Relaxed structures from a DFT study of Al(CH3CH(CH2)CH3)2 adsorbed on Al/Ni-terminated NiAl(110)

They can include metastable forms and reference structures, such as a clean host or a free molecule. Learned potentials proposed many of the starting structures, and made any amorphous part.

A slab (Al33C8H18Ni32), relaxed in rev-vdW-DF2 with the first 32 atoms held:
91
Lattice="9.9787 0 0 -3.3262 9.408 0 0 0 25" pbc="T T F"
Ni 0 0 6
Al 2.495 0 6
Ni 4.989 0 6
Al 7.484 0 6
Al -0.832 2.352 6
Ni 1.663 2.352 6
Al 4.158 2.352 6
Ni 6.652 2.352 6
Ni -1.663 4.704 6
Al 0.832 4.704 6
Ni 3.326 4.704 6
Al 5.821 4.704 6
Al -2.495 7.056 6
Ni 0 7.056 6
Al 2.495 7.056 6
Ni 4.989 7.056 6
Al 0.832 1.176 8.037
Ni 3.326 1.176 8.037
Al 5.821 1.176 8.037
Ni 8.316 1.176 8.037
Ni 0 3.528 8.037
Al 2.495 3.528 8.037
Ni 4.989 3.528 8.037
Al 7.484 3.528 8.037
Al -0.832 5.88 8.037
Ni 1.663 5.88 8.037
Al 4.158 5.88 8.037
Ni 6.653 5.88 8.037
Ni -1.663 8.232 8.037
Al 0.832 8.232 8.037
Ni 3.326 8.232 8.037
Al 5.821 8.232 8.037
Ni 6.655 2.348 10.036
Ni 1.662 2.36 10.037
Ni -1.66 4.705 10.036
Ni 3.323 4.708 10.03
Ni 0.006 7.05 10.035
Al 2.493 7.056 10.038
Ni 4.978 7.059 10.04
Ni 1.665 9.406 10.028
Ni 6.647 9.407 10.036
Al 2.484 0.007 10.055
Al 7.484 0.001 10.069
Al -0.831 2.353 10.073
Al 4.158 2.353 10.054
Al 0.832 4.703 10.069
Al 5.83 4.698 10.056
Al 7.482 7.056 10.052
Ni 3.324 1.192 11.979
Ni 8.313 1.172 11.998
Ni 0.006 3.534 11.999
Ni 4.996 3.512 11.979
Ni 1.702 5.921 12.013
Ni 6.668 5.882 11.977
Ni -1.682 8.229 11.975
Ni 3.284 8.19 12.012
Al 4.195 5.851 12.132
Al 0.79 8.257 12.113
Al 0.828 1.178 12.17
Al 5.827 1.161 12.157
Al 2.495 3.545 12.171
Al 7.489 3.526 12.172
Al -0.818 5.88 12.164
Al 5.804 8.232 12.166
Al 2.478 7.067 14.143
H 4.309 0.551 14.563
H 4.939 6.343 14.823
H 3.83 4.127 14.878
H 0.012 7.666 14.864
C 3.932 6.246 15.27
C 1.019 7.912 15.251
H 6.62 0.143 15.411
C 4.434 0.011 15.529
H 1.536 4.779 15.591
C 3.724 4.802 15.755
H 2.314 0.233 15.986
C 5.798 0.401 16.102
H 3.937 6.923 16.151
H 1.106 7.368 16.215
H 5.862 1.483 16.294
H 5.813 4.507 16.319
C 2.326 4.588 16.34
C 3.291 0.473 16.436
H 3.33 1.56 16.608
H 2.192 3.557 16.698
C 4.81 4.412 16.764
H 4.686 3.377 17.115
H 2.659 9.284 17.054
H 2.151 5.265 17.193
H 0.018 9.379 17.416
H 4.769 5.073 17.646

A slab (Al33C8H18Ni32), relaxed in rev-vdW-DF2 with the first 32 atoms held:
91
Lattice="9.9787 0 0 -3.3262 9.408 0 0 0 25" pbc="T T F"
Ni 0 0 6
Al 2.495 0 6
Ni 4.989 0 6
Al 7.484 0 6
Al -0.832 2.352 6
Ni 1.663 2.352 6
Al 4.158 2.352 6
Ni 6.652 2.352 6
Ni -1.663 4.704 6
Al 0.832 4.704 6
Ni 3.326 4.704 6
Al 5.821 4.704 6
Al -2.495 7.056 6
Ni 0 7.056 6
Al 2.495 7.056 6
Ni 4.989 7.056 6
Al 0.832 1.176 8.037
Ni 3.326 1.176 8.037
Al 5.821 1.176 8.037
Ni 8.316 1.176 8.037
Ni 0 3.528 8.037
Al 2.495 3.528 8.037
Ni 4.989 3.528 8.037
Al 7.484 3.528 8.037
Al -0.832 5.88 8.037
Ni 1.663 5.88 8.037
Al 4.158 5.88 8.037
Ni 6.653 5.88 8.037
Ni -1.663 8.232 8.037
Al 0.832 8.232 8.037
Ni 3.326 8.232 8.037
Al 5.821 8.232 8.037
Ni 1.665 2.345 10.036
Ni 6.652 2.359 10.036
Ni 3.332 4.706 10.039
Ni 8.312 4.709 10.033
Al -2.494 7.056 10.038
Ni -0.006 7.057 10.034
Ni 4.998 7.053 10.036
Ni -3.323 9.401 10.033
Ni 1.657 9.406 10.037
Al 7.473 0.007 10.055
Al -0.83 2.353 10.051
Al 4.159 2.352 10.072
Al 0.842 4.696 10.055
Al 5.821 4.704 10.069
Al 2.495 7.056 10.052
Al -0.832 9.406 10.072
Ni 3.323 1.172 11.997
Ni 8.312 1.196 11.973
Ni 0.005 3.51 11.976
Ni 4.994 3.535 11.999
Ni 1.683 5.881 11.977
Ni 6.687 5.926 12.014
Ni -1.702 8.18 12.017
Ni 3.307 8.229 11.974
Al -0.789 5.851 12.125
Al 5.78 8.262 12.129
Al 0.834 1.159 12.165
Al 5.817 1.18 12.168
Al 2.499 3.524 12.17
Al 7.482 3.546 12.165
Al 4.175 5.885 12.172
Al 0.814 8.229 12.168
Al 7.456 7.005 14.149
H -1.337 4.008 14.744
H 5.39 8.612 14.652
H -0.119 6.168 14.864
C 6.034 7.926 15.239
H 0.408 1.105 15.334
C -1.138 6.086 15.287
H 6.38 4.692 15.496
H -1.552 9.383 15.469
H 5.351 7.12 15.577
C -1.413 4.622 15.668
C 0.907 0.39 16.012
H 0.655 4.175 16.204
C 7.157 4.429 16.235
H -1.116 6.698 16.213
C 6.58 8.706 16.449
H 6.984 3.383 16.532
C -0.353 4.095 16.64
H 8.188 0.616 16.659
H 1.292 0.96 16.871
H -0.532 3.04 16.897
H 7.004 5.062 17.125
H 7.126 7.998 17.102
C 5.434 9.308 17.272
H -0.363 4.679 17.575
H 4.737 8.528 17.612
H 9.136 0.435 18.158

A slab (Al33C8H18Ni32), relaxed in rev-vdW-DF2 with the first 32 atoms held:
91
Lattice="9.9787 0 0 -3.3262 9.408 0 0 0 25" pbc="T T F"
Ni 0 0 6
Al 2.495 0 6
Ni 4.989 0 6
Al 7.484 0 6
Al -0.832 2.352 6
Ni 1.663 2.352 6
Al 4.158 2.352 6
Ni 6.652 2.352 6
Ni -1.663 4.704 6
Al 0.832 4.704 6
Ni 3.326 4.704 6
Al 5.821 4.704 6
Al -2.495 7.056 6
Ni 0 7.056 6
Al 2.495 7.056 6
Ni 4.989 7.056 6
Al 0.832 1.176 8.037
Ni 3.326 1.176 8.037
Al 5.821 1.176 8.037
Ni 8.316 1.176 8.037
Ni 0 3.528 8.037
Al 2.495 3.528 8.037
Ni 4.989 3.528 8.037
Al 7.484 3.528 8.037
Al -0.832 5.88 8.037
Ni 1.663 5.88 8.037
Al 4.158 5.88 8.037
Ni 6.653 5.88 8.037
Ni -1.663 8.232 8.037
Al 0.832 8.232 8.037
Ni 3.326 8.232 8.037
Al 5.821 8.232 8.037
Ni 9.976 0.001 10.04
Ni 1.663 2.347 10.023
Ni 6.655 2.354 10.037
Ni -1.665 4.71 10.023
Ni 3.322 4.704 10.037
Ni 0.001 7.056 10.04
Ni 4.975 7.073 10.037
Ni 1.676 9.394 10.036
Al 7.49 0.009 10.062
Al -0.832 2.353 10.066
Al 4.156 2.35 10.054
Al 0.831 4.705 10.066
Al 5.821 4.708 10.054
Al 2.487 7.049 10.063
Al 7.482 7.06 10.057
Al -0.831 9.406 10.057
Ni 3.318 1.173 11.976
Ni 8.307 1.192 12.008
Ni -0.002 3.529 11.985
Ni 4.988 3.53 11.984
Ni 1.667 5.866 12.009
Ni 6.657 5.886 11.977
Ni -1.664 8.233 11.99
Ni 3.326 8.236 12.032
Al 5.797 1.181 12.129
Al 2.493 3.509 12.149
Al 7.482 3.55 12.147
Al 4.177 5.879 12.13
Al 0.834 1.181 12.16
Al -0.838 5.877 12.159
Al 0.83 8.24 12.159
Al 5.821 8.228 12.161
H 1.811 5.623 14.242
H 8.143 1.502 14.254
Al 3.322 8.259 14.391
H 5.747 1.187 15.081
H 4.199 5.916 15.092
C 7.898 1.365 15.341
C 2.044 5.761 15.332
C 6.594 0.561 15.425
H 6.949 3.328 15.448
C 3.356 6.55 15.428
H 0.731 7.518 15.438
H 2.968 3.788 15.457
H 5.903 9.033 15.47
H 8.696 3.349 15.806
H 1.216 3.789 15.788
H -0.077 5.984 15.822
H 0.037 1.17 15.856
C 7.767 2.77 15.933
C 2.15 4.357 15.929
C 0.87 6.537 15.93
C 9.074 0.606 15.956
H 6.377 0.313 16.483
H 3.565 6.798 16.488
H 8.901 0.418 17.029
H 7.541 2.718 17.011
H 2.36 4.409 17.011
H 1.033 6.727 17.004

A slab (Al33C8H18Ni32), relaxed in rev-vdW-DF2 with the first 32 atoms held:
91
Lattice="9.9787 0 0 -3.3262 9.408 0 0 0 25" pbc="T T F"
Ni 0 0 6
Al 2.495 0 6
Ni 4.989 0 6
Al 7.484 0 6
Al -0.832 2.352 6
Ni 1.663 2.352 6
Al 4.158 2.352 6
Ni 6.652 2.352 6
Ni -1.663 4.704 6
Al 0.832 4.704 6
Ni 3.326 4.704 6
Al 5.821 4.704 6
Al -2.495 7.056 6
Ni 0 7.056 6
Al 2.495 7.056 6
Ni 4.989 7.056 6
Al 0.832 1.176 8.037
Ni 3.326 1.176 8.037
Al 5.821 1.176 8.037
Ni 8.316 1.176 8.037
Ni 0 3.528 8.037
Al 2.495 3.528 8.037
Ni 4.989 3.528 8.037
Al 7.484 3.528 8.037
Al -0.832 5.88 8.037
Ni 1.663 5.88 8.037
Al 4.158 5.88 8.037
Ni 6.653 5.88 8.037
Ni -1.663 8.232 8.037
Al 0.832 8.232 8.037
Ni 3.326 8.232 8.037
Al 5.821 8.232 8.037
Ni 6.655 2.348 10.036
Ni 1.662 2.359 10.038
Ni -1.658 4.705 10.036
Ni 3.324 4.707 10.029
Ni 0.008 7.051 10.036
Al 2.494 7.055 10.038
Ni 4.979 7.059 10.039
Ni 1.666 9.405 10.028
Ni 6.649 9.407 10.036
Al 2.485 0.007 10.056
Al 7.485 0.001 10.068
Al -0.83 2.352 10.073
Al 4.158 2.353 10.055
Al 0.833 4.703 10.07
Al 5.83 4.698 10.056
Al -2.495 7.056 10.052
Ni 3.324 1.192 11.979
Ni 8.313 1.171 11.998
Ni 0.007 3.533 12
Ni 4.996 3.511 11.979
Ni 1.705 5.922 12.016
Ni 6.67 5.882 11.977
Ni -1.68 8.229 11.975
Ni 3.287 8.191 12.011
Al 4.197 5.85 12.129
Al 0.792 8.258 12.117
Al 0.829 1.178 12.171
Al 5.827 1.16 12.159
Al 2.495 3.545 12.171
Al 7.49 3.526 12.172
Al -0.816 5.88 12.165
Al 5.806 8.232 12.165
Al 2.49 7.075 14.144
H 4.323 0.561 14.59
H 4.957 6.391 14.831
H 3.881 4.156 14.863
H 0.02 7.679 14.859
C 3.951 6.272 15.275
C 1.027 7.914 15.252
H 6.637 0.134 15.42
C 4.451 0.009 15.548
H 1.58 4.766 15.587
C 3.767 4.821 15.746
H 2.335 0.231 16.026
C 5.819 0.388 16.119
H 3.943 6.941 16.163
H 1.109 7.356 16.207
H 5.888 1.468 16.321
C 2.374 4.583 16.332
H 5.861 4.551 16.302
C 3.316 0.464 16.469
H 3.359 1.548 16.653
H 2.255 3.548 16.686
C 4.861 4.436 16.748
H 4.754 3.394 17.087
H 2.683 9.261 17.064
H 2.191 5.253 17.189
H 0.051 9.359 17.444
H 4.813 5.086 17.638

A slab (Al33C8H18Ni32), relaxed in rev-vdW-DF2 with the first 32 atoms held:
91
Lattice="9.9787 0 0 -3.3262 9.408 0 0 0 25" pbc="T T F"
Ni 0 0 6
Al 2.495 0 6
Ni 4.989 0 6
Al 7.484 0 6
Al -0.832 2.352 6
Ni 1.663 2.352 6
Al 4.158 2.352 6
Ni 6.652 2.352 6
Ni -1.663 4.704 6
Al 0.832 4.704 6
Ni 3.326 4.704 6
Al 5.821 4.704 6
Al -2.495 7.056 6
Ni 0 7.056 6
Al 2.495 7.056 6
Ni 4.989 7.056 6
Al 0.832 1.176 8.037
Ni 3.326 1.176 8.037
Al 5.821 1.176 8.037
Ni 8.316 1.176 8.037
Ni 0 3.528 8.037
Al 2.495 3.528 8.037
Ni 4.989 3.528 8.037
Al 7.484 3.528 8.037
Al -0.832 5.88 8.037
Ni 1.663 5.88 8.037
Al 4.158 5.88 8.037
Ni 6.653 5.88 8.037
Ni -1.663 8.232 8.037
Al 0.832 8.232 8.037
Ni 3.326 8.232 8.037
Al 5.821 8.232 8.037
Ni -0.002 0.01 10.034
Ni 1.658 2.357 10.036
Ni 6.66 2.354 10.037
Ni -1.661 4.698 10.026
Al 0.829 4.703 10.044
Ni 3.316 4.707 10.037
Ni 0.005 7.05 10.037
Ni 4.983 7.056 10.035
Ni 1.666 9.406 10.033
Al 2.493 0 10.051
Al 7.485 0.002 10.072
Al 4.167 2.347 10.054
Al -0.83 2.356 10.078
Al 5.819 4.704 10.051
Al 2.494 7.056 10.07
Al 7.474 7.065 10.056
Ni 3.329 1.159 11.973
Ni 8.318 1.182 12.001
Ni 5.002 3.533 11.975
Ni 0.032 3.582 12.029
Ni 1.626 5.838 12.03
Ni 6.63 5.876 11.973
Ni -1.659 8.247 11.979
Ni 3.325 8.231 11.997
Al 2.529 3.498 12.127
Al -0.873 5.895 12.107
Al 0.826 1.19 12.169
Al 5.823 1.177 12.171
Al 7.497 3.533 12.172
Al 4.137 5.884 12.16
Al 0.843 8.222 12.152
Al 5.818 8.236 12.166
Al 0.956 4.789 14.187
H -1.142 7.286 14.333
H 4.209 4.446 14.558
H 2.468 2.662 14.736
C 2.307 3.657 15.193
H 1.134 7.889 15.165
H -1.277 4.901 15.359
C -0.401 5.575 15.447
C -0.871 7.035 15.386
C 3.668 4.289 15.518
H 2.991 6.373 15.538
H -0.095 9.05 15.724
H 4.681 2.384 15.841
H 7.019 6.615 15.847
C 0.237 8.003 15.8
H 1.764 3.453 16.141
H -2.483 8.31 16.134
C 3.52 5.656 16.189
C -2.144 7.263 16.206
C 4.541 3.348 16.355
H 4.501 6.095 16.429
H 5.536 3.785 16.539
H 0.023 5.378 16.453
H 0.548 7.816 16.841
H 2.948 5.572 17.128
H 4.071 3.147 17.332
H -1.971 7.032 17.27
